Relaxed structures from a DFT study of these cases:
- dimethylbis(methylcyclopentadienyl)hafnium adsorbed on amorphous TiO2 with 4.1 OH per nm²
- the reaction O-H* + Hf(MeCp)2Me2 → O-Hf(MeCp)2Me* + CH4 (Hf(MeCp)2Me2 = dimethylbis(methylcyclopentadienyl)hafnium) on amorphous TiO2 with 4.1 OH per nm²
- the reaction Hf(MeCp)2Me2 → Hf(MeCp)2Me* + Me* (Hf(MeCp)2Me2 = dimethylbis(methylcyclopentadienyl)hafnium) on amorphous TiO2 with 4.1 OH per nm²
- the reaction O-H* + Hf(MeCp)2Me2 → O-Hf(MeCp)Me2* + MeCpH (Hf(MeCp)2Me2 = dimethylbis(methylcyclopentadienyl)hafnium) on amorphous TiO2 with 4.1 OH per nm²

They can include metastable forms and reference structures, such as a clean host or a free molecule. Learned potentials proposed many of the starting structures, and made any amorphous part.

A slab (C13H22HfO75Ti36), relaxed in r2SCAN+rVV10 with the first 47 atoms held:
147
Lattice="13 0 0 -6.5 11.2583 0 0 0 35" pbc="T T F"
O 7.145 3.862 6
O -3.152 5.491 6.403
O 4.19 3.112 6.476
O 3.922 0.177 6.751
Ti 8.773 4.061 6.781
O -2.293 8.465 6.923
O 9.6 2.466 7.042
Ti 5.65 3.967 7.07
Ti -2.344 6.75 7.476
Ti 3.905 1.723 7.724
O 5.365 5.664 7.66
Ti -2.189 10.043 7.885
O -0.652 6.258 7.987
Ti 9.406 1.253 8.396
O 8.118 4.448 8.43
O 4.618 8.38 8.356
O 4.009 11.092 8.418
O 5.609 2.754 8.466
O 7.615 0.843 8.588
O 2.293 1.978 8.579
O -0.467 9.516 8.633
O -3.709 9.711 8.83
Ti 5.281 6.845 9.042
O 4.681 0.531 9.054
O -3.212 6.684 9.059
O 7.301 7.459 9.077
O 1.489 4.777 9.332
O 6.505 10.214 9.358
Ti 4.756 9.804 9.48
Ti 6.247 1.338 9.596
Ti 8.244 5.801 9.605
Ti 0.102 5.889 9.558
Ti -5.104 9.102 9.731
O 9.808 2.031 9.946
O 3.756 6.204 9.909
Ti 1.299 1.832 10.098
Ti 0.307 9.35 10.187
O 2.165 9.78 10.227
O -0.526 1.768 10.281
O 6.402 5.481 10.282
O 0.693 7.411 10.531
Ti 2.87 4.807 10.566
O -1.097 5.112 10.661
O 4.293 3.589 10.766
O 5.373 8.192 10.752
O -0.17 11.157 10.923
O 1.778 0.325 10.963
O 6.785 2.568 11.07
Ti 10.989 1.424 11.201
O 8.913 5.051 11.159
O 1.811 3.075 11.346
O -1.38 8.985 11.269
O 4.391 10.722 11.279
Ti 5.811 4.256 11.443
O -4.386 8.747 11.424
Ti -2.443 4.957 11.845
Ti 2.664 10.117 11.959
O 1.959 5.513 12.107
O 8.771 0.717 12.166
O 10.709 3.06 12.154
Ti 1.491 7.288 12.313
Ti -2.83 8.574 12.324
O 4.675 5.569 12.371
Ti 5.052 7.49 12.351
O 3.115 8.129 12.363
O 0.931 9.369 12.437
O -2.413 6.767 12.535
Ti -0.751 10.428 12.619
Ti 2.128 0.069 12.724
Ti 7.462 1.846 12.678
O -2.713 10.614 12.711
O 6.787 6.956 12.96
O 11.91 1.179 13.085
Ti 1.886 3.376 13.217
O 6.359 3.891 13.309
O 6.255 0.752 13.47
O 5.437 8.935 13.484
O 2.147 1.623 13.595
O -5.627 10.314 13.58
O -2.173 4.76 13.805
Ti -1.435 2.995 13.88
O 0.483 6.947 13.858
O -1.192 9.175 13.948
Ti 5.41 10.785 13.911
O 0.284 3.653 13.967
H 0.257 6.017 14.018
O -3.789 8.16 14.04
Ti 7.298 8.317 13.993
O 3.491 10.474 14.031
O 8.405 2.604 14.12
O 3.28 3.975 14.235
Ti 4.788 4.932 14.196
Ti -2.891 6.445 14.439
O 4.336 6.645 14.685
H 7.113 0.368 14.969
Ti 7.522 4.159 15.041
O 8.557 5.614 15.004
H -3.148 10.388 15.157
O 10.807 2.417 15.386
Ti -0.474 8.421 15.422
O 1.354 8.876 15.493
O 7.879 0.347 15.573
O -1.658 6.929 15.606
O 5.827 11.129 15.639
O 5.897 4.631 15.681
O 6.717 7.972 15.659
Ti 2.696 10.024 15.651
Ti 9.09 1.867 15.788
H -6.295 10.956 16.012
Ti 4.999 7.537 16.144
C -3.678 10.513 16.089
H 2.823 1.46 16.38
O 3.97 8.978 16.448
O 8.203 3.203 16.525
H -4.041 8.407 16.722
O -1.038 9.467 16.725
O 9.84 0.33 16.82
C 2.593 0.477 16.762
H 10.81 0.286 16.869
C -4.122 9.463 16.925
H 6.146 1.642 16.955
H 4.012 3.181 17.325
H 5.398 5.634 17.492
O 4.988 6.503 17.624
C 5.867 1.25 17.92
C 1.988 0.168 18.012
Hf -2.142 10.527 18.023
C -4.67 10.021 18.106
H 0.919 10.956 18.319
C 3.947 2.917 18.382
H 2.896 2.781 18.642
C 6.55 0.242 18.652
C 4.785 1.723 18.7
H 1.667 0.881 18.758
H 6.548 9.183 18.912
H 4.306 3.779 18.953
H -2.755 7.997 19.08
C 7.606 9.28 19.176
H 8 8.273 19.305
C -2.255 8.864 19.522
H -1.237 8.553 19.779
C 5.86 0.055 19.865
C 4.757 0.948 19.884
H -5.337 9.796 20.135
H -2.766 9.095 20.461
H -0.392 10.605 20.638
H 4.039 1.048 20.686

A slab (C13H22HfO75Ti36), relaxed in r2SCAN+rVV10 with the first 47 atoms held:
147
Lattice="13 0 0 -6.5 11.2583 0 0 0 35" pbc="T T F"
O 7.145 3.862 6
O -3.152 5.491 6.403
O 4.19 3.112 6.476
O 3.922 0.177 6.751
Ti 8.773 4.061 6.781
O -2.293 8.465 6.923
O 9.6 2.466 7.042
Ti 5.65 3.967 7.07
Ti -2.344 6.75 7.476
Ti 3.905 1.723 7.724
O 5.365 5.664 7.66
Ti -2.189 10.043 7.885
O -0.652 6.258 7.987
Ti 9.406 1.253 8.396
O 8.118 4.448 8.43
O 4.618 8.38 8.356
O 4.009 11.092 8.418
O 5.609 2.754 8.466
O 7.615 0.843 8.588
O 2.293 1.978 8.579
O -0.467 9.516 8.633
O -3.709 9.711 8.83
Ti 5.281 6.845 9.042
O 4.681 0.531 9.054
O -3.212 6.684 9.059
O 7.301 7.459 9.077
O 1.489 4.777 9.332
O 6.505 10.214 9.358
Ti 4.756 9.804 9.48
Ti 6.247 1.338 9.596
Ti 8.244 5.801 9.605
Ti 0.102 5.889 9.558
Ti -5.104 9.102 9.731
O 9.808 2.031 9.946
O 3.756 6.204 9.909
Ti 1.299 1.832 10.098
Ti 0.307 9.35 10.187
O 2.165 9.78 10.227
O -0.526 1.768 10.281
O 6.402 5.481 10.282
O 0.693 7.411 10.531
Ti 2.87 4.807 10.566
O -1.097 5.112 10.661
O 4.293 3.589 10.766
O 5.373 8.192 10.752
O -0.17 11.157 10.923
O 1.778 0.325 10.963
O 6.781 2.568 11.074
Ti 10.99 1.424 11.199
O 8.907 5.045 11.156
O 1.809 3.081 11.339
O -1.381 8.978 11.268
O 4.39 10.721 11.278
Ti 5.808 4.259 11.446
O -4.387 8.75 11.429
Ti -2.449 4.956 11.842
Ti 2.667 10.115 11.958
O 10.706 3.059 12.148
O 1.959 5.513 12.105
O 8.768 0.713 12.164
Ti 1.495 7.291 12.307
Ti -2.827 8.577 12.329
O 4.678 5.575 12.373
Ti 5.059 7.492 12.354
O 3.119 8.129 12.365
O 0.932 9.362 12.433
O -2.432 6.766 12.537
Ti -0.75 10.425 12.618
Ti 2.135 0.079 12.727
Ti 7.457 1.837 12.677
O -2.704 10.623 12.698
O 6.797 6.966 12.956
O 11.906 1.182 13.084
Ti 1.873 3.396 13.211
O 6.349 3.894 13.316
O 6.252 0.746 13.474
O 5.443 8.945 13.481
O 2.135 1.643 13.576
O -5.616 10.326 13.592
O -2.206 4.752 13.798
Ti -1.446 2.999 13.878
O 0.481 6.93 13.85
O -1.192 9.17 13.943
Ti 5.412 10.793 13.914
O 0.265 3.674 13.953
H 0.244 5.999 13.993
Ti 7.309 8.332 13.982
O 3.49 10.482 14.034
O 8.393 2.595 14.122
O -3.783 8.176 14.058
O 3.266 3.999 14.226
Ti 4.785 4.934 14.202
Ti -2.916 6.438 14.441
O 4.372 6.658 14.689
H 7.093 0.362 14.994
Ti 7.505 4.145 15.049
O 8.533 5.603 15.01
H -2.697 10.851 15.113
O 10.796 2.418 15.385
Ti -0.456 8.363 15.385
O 1.366 8.859 15.463
O 7.862 0.337 15.593
O -1.645 6.88 15.577
Ti 2.693 10.019 15.647
O 5.832 11.146 15.638
O 5.881 4.606 15.694
O 6.752 8.016 15.665
Ti 9.081 1.859 15.785
H -6.278 10.97 15.991
C -3.237 11.1 16.013
Ti 5.029 7.562 16.143
O 3.976 8.984 16.445
H -4.465 9.273 16.375
O 8.184 3.18 16.535
H 4.1 1.828 16.572
O -1.022 9.349 16.729
C -4.167 10.267 16.671
O 9.837 0.329 16.816
C 3.46 0.991 16.809
H 10.809 0.291 16.855
H 5.415 5.649 17.486
O 5.024 6.526 17.618
H 6.017 2.621 17.873
C -4.584 10.909 17.873
H 7.352 0.252 18.032
C 2.621 0.873 17.951
Hf -2.082 10.351 18.094
H -3.613 7.985 18.264
H 6.386 10.823 18.543
H 2.519 1.603 18.74
C 6.618 0.07 18.802
H 7.287 9.326 18.778
C -5.635 10.412 18.811
C 5.58 2.445 18.857
H 4.557 2.823 18.858
C -2.996 8.514 18.999
C 5.652 1.004 19.245
H -2.182 7.839 19.288
H 0.516 9.213 19.382
C -0.054 10.12 19.52
H 6.148 3.048 19.571
H -5.431 10.711 19.84
H -3.611 8.665 19.891
C 4.863 0.349 20.229
C -1.137 10.295 20.409
H 4.04 0.793 20.771
H -1.53 9.555 21.086

A slab (C14H26HfO75Ti36), relaxed in r2SCAN+rVV10 with the first 47 atoms held:
152
Lattice="13 0 0 -6.5 11.2583 0 0 0 35" pbc="T T F"
O 7.145 3.862 6
O -3.152 5.491 6.403
O 4.19 3.112 6.476
O 3.922 0.177 6.751
Ti 8.773 4.061 6.781
O -2.293 8.465 6.923
O 9.6 2.466 7.042
Ti 5.65 3.967 7.07
Ti -2.344 6.75 7.476
Ti 3.905 1.723 7.724
O 5.365 5.664 7.66
Ti -2.189 10.043 7.885
O -0.652 6.258 7.987
Ti 9.406 1.253 8.396
O 8.118 4.448 8.43
O 4.618 8.38 8.356
O 4.009 11.092 8.418
O 5.609 2.754 8.466
O 7.615 0.843 8.588
O 2.293 1.978 8.579
O -0.467 9.516 8.633
O -3.709 9.711 8.83
Ti 5.281 6.845 9.042
O 4.681 0.531 9.054
O -3.212 6.684 9.059
O 7.301 7.459 9.077
O 1.489 4.777 9.332
O 6.505 10.214 9.358
Ti 4.756 9.804 9.48
Ti 6.247 1.338 9.596
Ti 8.244 5.801 9.605
Ti 0.102 5.889 9.558
Ti -5.104 9.102 9.731
O 9.808 2.031 9.946
O 3.756 6.204 9.909
Ti 1.299 1.832 10.098
Ti 0.307 9.35 10.187
O 2.165 9.78 10.227
O -0.526 1.768 10.281
O 6.402 5.481 10.282
O 0.693 7.411 10.531
Ti 2.87 4.807 10.566
O -1.097 5.112 10.661
O 4.293 3.589 10.766
O 5.373 8.192 10.752
O -0.17 11.157 10.923
O 1.778 0.325 10.963
O 6.77 2.564 11.091
Ti 10.987 1.443 11.208
O 8.917 5.039 11.151
O -1.395 8.976 11.238
O 1.811 3.077 11.345
O 4.397 10.737 11.272
Ti 5.803 4.256 11.444
O -4.405 8.802 11.437
Ti -2.444 4.976 11.853
Ti 2.681 10.116 11.937
O 1.974 5.519 12.094
O 8.789 0.705 12.153
O 10.696 3.083 12.18
Ti 1.511 7.291 12.257
O 3.131 8.142 12.348
Ti -2.823 8.584 12.32
O 4.665 5.59 12.36
Ti 5.047 7.509 12.351
O 0.951 9.318 12.413
O -2.492 6.771 12.532
Ti 2.153 0.042 12.721
Ti 7.428 1.76 12.667
Ti -0.735 10.304 12.697
O -2.697 10.59 12.761
O 6.764 6.974 12.976
O 11.914 1.206 13.1
Ti 1.883 3.341 13.217
O 6.28 3.891 13.331
O 6.289 0.65 13.517
O 5.435 8.991 13.457
O 2.165 1.601 13.591
O -5.607 10.34 13.642
O 0.374 6.832 13.71
O -2.144 4.822 13.843
Ti -1.451 3.046 13.899
H 0.38 5.888 13.941
O -1.178 8.975 13.873
Ti 5.45 10.831 13.926
O 0.285 3.663 13.96
O -3.849 8.185 14.031
Ti 7.267 8.344 14
O 8.331 2.57 14.111
O 3.514 10.548 14.052
O 3.244 4.002 14.227
Ti 4.738 4.969 14.182
Ti -3.001 6.487 14.439
O 4.283 6.696 14.661
O 8.474 5.603 14.882
Ti 7.425 4.149 15.002
H 7.094 0.357 15.051
Ti -0.169 8.078 15.321
O 1.397 8.987 15.288
O 10.76 2.48 15.393
Ti 2.748 10.121 15.649
O 7.85 0.367 15.672
O 5.854 4.72 15.675
O 6.671 8.021 15.679
O 5.819 11.177 15.673
Ti 9.037 1.912 15.788
O -2.019 7.107 15.806
H 0.106 5.427 16.088
Ti 4.952 7.546 16.14
H 6.539 10.712 16.122
H 1.664 6.288 16.197
C 0.587 6.362 16.385
O 8.131 3.243 16.505
O 3.948 9.003 16.452
H -3.306 10.098 16.543
O 9.862 0.412 16.824
H 10.836 0.41 16.837
H -4.694 9.017 16.831
O -0.806 9.012 16.839
H 10.141 4.875 17.145
H 7.944 6.437 17.178
C -3.793 9.442 17.275
H -0.283 9.623 17.426
H 0.44 6.497 17.464
H 5.275 5.648 17.565
O 4.922 6.546 17.641
Hf -2.292 7.895 17.811
C -3.156 5.546 17.936
C 8.688 6.359 17.956
H -4.09 10.054 18.132
H 2.185 7.958 18.231
H 1.086 11.068 18.669
H 7.08 8.48 18.805
C 0.366 10.334 19.012
H 4.968 0.23 19.057
C -2.426 5.797 19.115
C 8.667 7.087 19.17
C 1.997 8.333 19.242
C -1.003 10.563 19.239
H -1.49 5.336 19.393
C 0.664 8.991 19.356
H 2.805 9.031 19.471
C 7.566 7.976 19.64
C -1.583 9.367 19.706
C -0.532 8.384 19.779
C -3.159 6.746 19.878
H 2.081 7.478 19.915
H 6.799 7.387 20.15
H -2.546 9.312 20.197
H -0.577 7.429 20.282
H 7.926 8.732 20.34
H -2.877 7.13 20.847

A slab (C8H18HfO75Ti36), relaxed in r2SCAN+rVV10 with the first 47 atoms held:
138
Lattice="13 0 0 -6.5 11.2583 0 0 0 35" pbc="T T F"
O 7.145 3.862 6
O -3.152 5.491 6.403
O 4.19 3.112 6.476
O 3.922 0.177 6.751
Ti 8.773 4.061 6.781
O -2.293 8.465 6.923
O 9.6 2.466 7.042
Ti 5.65 3.967 7.07
Ti -2.344 6.75 7.476
Ti 3.905 1.723 7.724
O 5.365 5.664 7.66
Ti -2.189 10.043 7.885
O -0.652 6.258 7.987
Ti 9.406 1.253 8.396
O 8.118 4.448 8.43
O 4.618 8.38 8.356
O 4.009 11.092 8.418
O 5.609 2.754 8.466
O 7.615 0.843 8.588
O 2.293 1.978 8.579
O -0.467 9.516 8.633
O -3.709 9.711 8.83
Ti 5.281 6.845 9.042
O 4.681 0.531 9.054
O -3.212 6.684 9.059
O 7.301 7.459 9.077
O 1.489 4.777 9.332
O 6.505 10.214 9.358
Ti 4.756 9.804 9.48
Ti 6.247 1.338 9.596
Ti 8.244 5.801 9.605
Ti 0.102 5.889 9.558
Ti -5.104 9.102 9.731
O 9.808 2.031 9.946
O 3.756 6.204 9.909
Ti 1.299 1.832 10.098
Ti 0.307 9.35 10.187
O 2.165 9.78 10.227
O -0.526 1.768 10.281
O 6.402 5.481 10.282
O 0.693 7.411 10.531
Ti 2.87 4.807 10.566
O -1.097 5.112 10.661
O 4.293 3.589 10.766
O 5.373 8.192 10.752
O -0.17 11.157 10.923
O 1.778 0.325 10.963
O 6.779 2.571 11.074
Ti 10.989 1.424 11.196
O 8.9 5.038 11.155
O 1.807 3.081 11.344
O -1.384 8.981 11.276
O 4.387 10.726 11.273
Ti 5.807 4.259 11.446
O -4.391 8.749 11.429
Ti -2.455 4.95 11.835
Ti 2.663 10.13 11.957
O 10.704 3.054 12.144
O 1.96 5.52 12.098
O 8.766 0.722 12.157
Ti 1.508 7.298 12.3
Ti -2.836 8.576 12.327
O 4.685 5.59 12.365
Ti 5.071 7.504 12.361
O 3.123 8.133 12.359
O 0.929 9.354 12.423
O -2.441 6.763 12.527
Ti -0.75 10.421 12.627
Ti 2.15 0.091 12.732
Ti 7.453 1.843 12.681
O -2.7 10.611 12.725
O 6.794 6.987 12.997
O 11.923 1.189 13.086
Ti 1.869 3.396 13.215
O 6.333 3.896 13.321
O 6.255 0.743 13.468
O 5.457 8.99 13.452
O 2.155 1.649 13.593
O -5.583 10.343 13.619
O -2.238 4.74 13.788
Ti -1.457 3.004 13.88
O 0.255 3.687 13.946
O 0.497 6.887 13.86
Ti 5.419 10.808 13.912
H 0.254 5.954 13.973
Ti 7.32 8.366 14.01
O -1.169 9.159 13.97
O 3.487 10.504 14.006
O 8.376 2.599 14.132
O -3.783 8.182 14.055
O 3.251 4.034 14.217
Ti 4.778 4.957 14.194
Ti -2.94 6.433 14.424
O 4.378 6.7 14.658
H 7.075 0.358 15.022
O 8.51 5.613 15.016
Ti 7.484 4.156 15.061
Ti -0.376 8.267 15.31
O 1.416 8.882 15.301
O 10.786 2.406 15.379
O -1.646 6.839 15.527
O 7.852 0.336 15.61
Ti 2.7 10.047 15.612
O 5.869 4.666 15.687
O 6.721 8.145 15.699
O 5.781 11.105 15.663
Ti 9.061 1.87 15.798
Ti 5.011 7.57 16.141
H 6.275 10.409 16.123
O 3.96 8.987 16.448
O 8.171 3.198 16.543
O 9.82 0.35 16.828
O -0.823 9.111 16.835
H 10.792 0.336 16.864
H 0.554 6.222 16.887
H 5.34 5.661 17.537
O 4.982 6.556 17.629
H 2.039 6.92 17.564
C 0.981 6.732 17.764
H 7.539 0.016 18.402
H 0.941 5.98 18.567
H -2.415 6.828 18.648
Hf -0.219 8.428 18.554
H 2.816 9.281 18.755
C 0.995 10.506 19.16
C 1.927 9.459 19.343
C -1.971 7.437 19.449
H -2.75 8.126 19.794
C -0.032 10.341 20.124
H -0.901 10.975 20.238
H -1.744 6.766 20.283
C 1.477 8.661 20.424
H 1.97 7.776 20.8
C 0.272 9.211 20.928
H -1.556 8.925 22.021
C -0.485 8.749 22.129
H -0.335 7.685 22.311
H -0.148 9.288 23.019

A slab (C8H18HfO75Ti36), relaxed in r2SCAN+rVV10 with the first 47 atoms held:
138
Lattice="13 0 0 -6.5 11.2583 0 0 0 35" pbc="T T F"
O 7.145 3.862 6
O -3.152 5.491 6.403
O 4.19 3.112 6.476
O 3.922 0.177 6.751
Ti 8.773 4.061 6.781
O -2.293 8.465 6.923
O 9.6 2.466 7.042
Ti 5.65 3.967 7.07
Ti -2.344 6.75 7.476
Ti 3.905 1.723 7.724
O 5.365 5.664 7.66
Ti -2.189 10.043 7.885
O -0.652 6.258 7.987
Ti 9.406 1.253 8.396
O 8.118 4.448 8.43
O 4.618 8.38 8.356
O 4.009 11.092 8.418
O 5.609 2.754 8.466
O 7.615 0.843 8.588
O 2.293 1.978 8.579
O -0.467 9.516 8.633
O -3.709 9.711 8.83
Ti 5.281 6.845 9.042
O 4.681 0.531 9.054
O -3.212 6.684 9.059
O 7.301 7.459 9.077
O 1.489 4.777 9.332
O 6.505 10.214 9.358
Ti 4.756 9.804 9.48
Ti 6.247 1.338 9.596
Ti 8.244 5.801 9.605
Ti 0.102 5.889 9.558
Ti -5.104 9.102 9.731
O 9.808 2.031 9.946
O 3.756 6.204 9.909
Ti 1.299 1.832 10.098
Ti 0.307 9.35 10.187
O 2.165 9.78 10.227
O -0.526 1.768 10.281
O 6.402 5.481 10.282
O 0.693 7.411 10.531
Ti 2.87 4.807 10.566
O -1.097 5.112 10.661
O 4.293 3.589 10.766
O 5.373 8.192 10.752
O -0.17 11.157 10.923
O 1.778 0.325 10.963
O 6.781 2.565 11.073
Ti 10.989 1.423 11.201
O 8.904 5.036 11.152
O -1.398 8.992 11.242
O 1.808 3.077 11.345
O 4.386 10.722 11.278
Ti 5.81 4.258 11.444
O -4.385 8.776 11.434
Ti -2.451 4.95 11.838
Ti 2.663 10.12 11.96
O 10.704 3.056 12.15
O 1.959 5.516 12.101
O 8.764 0.719 12.164
Ti 1.5 7.29 12.305
Ti -2.819 8.576 12.33
O 4.686 5.58 12.368
Ti 5.067 7.498 12.359
O 3.118 8.132 12.364
O 0.926 9.368 12.43
O -2.448 6.762 12.526
Ti -0.759 10.439 12.601
Ti 2.131 0.068 12.727
Ti 7.457 1.845 12.682
O -2.701 10.632 12.728
O 6.799 6.978 12.97
O 11.901 1.181 13.089
Ti 1.872 3.376 13.212
O 6.35 3.887 13.312
O 6.254 0.742 13.475
O 5.439 8.951 13.488
O 2.141 1.625 13.6
O -5.615 10.33 13.614
O -2.203 4.752 13.794
Ti -1.448 2.994 13.882
O 0.498 6.93 13.86
O -1.212 9.096 13.862
Ti 5.398 10.79 13.926
O 0.268 3.661 13.963
H 0.275 5.998 14.015
Ti 7.31 8.339 14.01
O 3.468 10.477 14.037
O 8.389 2.596 14.131
O -3.786 8.17 14.063
O 3.267 3.998 14.205
Ti 4.785 4.94 14.194
Ti -2.922 6.436 14.435
O 4.363 6.662 14.676
H 7.092 0.37 14.985
O 8.535 5.606 15.008
Ti 7.504 4.148 15.057
Ti -0.493 8.367 15.331
O 10.792 2.415 15.388
O 1.302 8.889 15.482
O 7.851 0.349 15.597
O -1.64 6.874 15.571
O 5.797 11.129 15.648
O 5.88 4.625 15.682
O 6.734 8.02 15.684
Ti 2.667 10.025 15.65
Ti 9.075 1.863 15.798
H 2.205 0.097 15.953
H 6.666 10.917 16.044
Ti 5.008 7.556 16.144
H 2.87 2.445 16.216
H 5.527 1.718 16.346
O 3.934 8.969 16.433
O 8.189 3.195 16.539
O -1.161 9.417 16.622
H -4.608 9.69 16.552
O 9.82 0.32 16.822
C -4.282 10.7 16.83
H 10.791 0.272 16.866
C 2.89 2.598 17.295
C 5.235 1.486 17.362
H 3.048 3.667 17.468
H 5.381 5.644 17.525
O 4.97 6.516 17.611
H -4.97 11.104 17.584
H 1.909 2.341 17.699
Hf -2.27 10.525 17.779
C 3.979 1.809 17.94
H 7.037 0.467 18.191
C 6.033 0.838 18.338
H -3.192 8.294 19.017
C 4.002 1.326 19.27
C 5.262 0.732 19.518
C -2.713 9.179 19.461
H 3.183 1.386 19.972
H -1.818 8.828 19.984
H -3.396 9.581 20.216
H 5.571 0.264 20.441

A slab (C14H26HfO75Ti36), relaxed in r2SCAN+rVV10 with the first 47 atoms held:
152
Lattice="13 0 0 -6.5 11.2583 0 0 0 35" pbc="T T F"
O 7.145 3.862 6
O -3.152 5.491 6.403
O 4.19 3.112 6.476
O 3.922 0.177 6.751
Ti 8.773 4.061 6.781
O -2.293 8.465 6.923
O 9.6 2.466 7.042
Ti 5.65 3.967 7.069
Ti -2.344 6.75 7.475
Ti 3.905 1.723 7.724
O 5.365 5.664 7.66
Ti -2.189 10.043 7.885
O -0.652 6.258 7.987
Ti 9.406 1.253 8.396
O 8.118 4.448 8.43
O 4.618 8.38 8.356
O 4.009 11.092 8.418
O 5.609 2.754 8.466
O 7.615 0.843 8.588
O 2.293 1.978 8.579
O -0.467 9.516 8.633
O -3.709 9.711 8.83
Ti 5.281 6.845 9.042
O 4.681 0.531 9.054
O -3.212 6.684 9.059
O 7.301 7.459 9.077
O 1.489 4.777 9.332
O 6.505 10.214 9.357
Ti 4.756 9.804 9.48
Ti 6.247 1.338 9.596
Ti 8.244 5.801 9.605
Ti 0.101 5.889 9.558
Ti -5.105 9.102 9.731
O 9.809 2.031 9.945
O 3.756 6.204 9.909
Ti 1.299 1.832 10.098
Ti 0.307 9.35 10.187
O 2.165 9.78 10.227
O -0.526 1.768 10.281
O 6.402 5.481 10.282
O 0.693 7.411 10.531
Ti 2.87 4.807 10.566
O -1.097 5.112 10.661
O 4.293 3.589 10.766
O 5.373 8.192 10.752
O -0.17 11.157 10.923
O 1.778 0.325 10.963
O 6.766 2.563 11.093
Ti 10.988 1.436 11.202
O 8.907 5.033 11.151
O -1.397 8.979 11.239
O 1.807 3.08 11.343
O 4.397 10.729 11.28
Ti 5.805 4.259 11.447
O -4.404 8.786 11.433
Ti -2.451 4.964 11.844
Ti 2.675 10.113 11.938
O 1.964 5.516 12.104
O 8.777 0.705 12.156
O 10.689 3.068 12.167
Ti 1.5 7.293 12.272
Ti 5.048 7.497 12.349
Ti -2.824 8.573 12.318
O 4.662 5.578 12.371
O 3.125 8.133 12.356
O 0.947 9.319 12.408
O -2.48 6.762 12.523
Ti 2.148 0.061 12.722
Ti 7.426 1.771 12.673
Ti -0.74 10.309 12.688
O -2.707 10.594 12.761
O 6.766 6.967 12.977
O 11.921 1.208 13.081
Ti 1.871 3.371 13.214
O 6.31 3.898 13.331
O 6.285 0.659 13.526
O 5.422 8.97 13.467
O 2.146 1.625 13.581
O -5.625 10.344 13.613
O 0.378 6.865 13.748
O -2.191 4.782 13.82
Ti -1.459 3.028 13.891
O -1.173 9.008 13.881
Ti 5.433 10.825 13.9
O 0.271 3.675 13.964
H 0.351 5.92 13.974
O -3.845 8.175 14.026
Ti 7.267 8.348 13.99
O 3.504 10.549 14.045
O 8.322 2.543 14.147
O 3.247 3.999 14.237
Ti 4.76 4.941 14.197
Ti -2.989 6.459 14.436
O 4.343 6.67 14.691
H 7.122 0.366 14.995
Ti 7.454 4.136 15.045
O 8.47 5.602 14.983
O 1.365 8.99 15.265
H -3.293 9.806 15.289
O 10.754 2.447 15.383
Ti -0.251 8.056 15.382
H 4.574 0.837 15.563
Ti 2.722 10.08 15.631
O 5.801 11.183 15.643
O 7.795 0.337 15.711
O 5.845 4.62 15.702
O -1.888 7.04 15.663
O 6.713 8.073 15.686
Ti 9.044 1.881 15.812
C -3.461 10.559 16.045
H -6.305 11.049 15.995
H 1.771 6.389 16.122
Ti 4.995 7.572 16.141
C 3.787 0.486 16.218
H 0.219 5.527 16.384
C 0.731 6.49 16.44
O 3.917 8.974 16.459
O 8.164 3.215 16.551
H -0.111 10.167 16.607
O 9.848 0.368 16.823
H 10.822 0.351 16.828
O -0.714 9.426 16.798
C -4.391 10.471 17.109
H 3.122 3.271 17.267
H 8.684 7.245 17.296
H -5.083 9.658 17.27
C 3.315 1.163 17.369
H 5.385 5.649 17.457
H 0.717 6.843 17.48
H 4.765 2.733 17.584
O 5.029 6.537 17.619
C 3.718 2.529 17.807
C 2.301 0.354 17.94
Hf -2.181 10.136 18.107
H 6.157 1.004 18.151
H -1.556 7.039 18.269
C 8.535 7.352 18.371
H 7.572 7.836 18.533
H 1.737 0.596 18.83
H 8.462 6.343 18.786
C 5.744 0.376 18.95
H 3.551 2.68 18.874
C -1.973 7.778 18.938
C -3.351 8.091 19.038
H 0.081 11.13 19.444
H 5.31 1.061 19.685
C -1.252 8.602 19.83
H -0.18 8.615 19.955
C -3.467 9.136 19.994
H -4.395 9.593 20.305
C -2.176 9.447 20.488
H -1.937 10.204 21.218
